Relaxed structures from a DFT study of gaseous Br2; name: bromine

They can include metastable forms and fragments. An ion may have rearranged or come apart. Learned potentials proposed many of the starting structures.

The neutral form of the molecule with SMILES BrBr (2 Br atoms, singlet), relaxed in ωB97X-D3(BJ):
2
pbc="F F F"
Br 1.132 0.084 -0.045
Br -1.132 -0.084 0.045

The cation of the molecule with SMILES BrBr (2 Br atoms, charge +1, doublet), relaxed in ωB97X-D3(BJ):
2
pbc="F F F"
Br 1.085 0.08 -0.037
Br -1.085 -0.08 0.037

The anion of the molecule with SMILES BrBr (2 Br atoms, charge -1, doublet), relaxed in ωB97X-D3(BJ):
2
pbc="F F F"
Br 1.409 0.112 -0.101
Br -1.409 -0.112 0.101
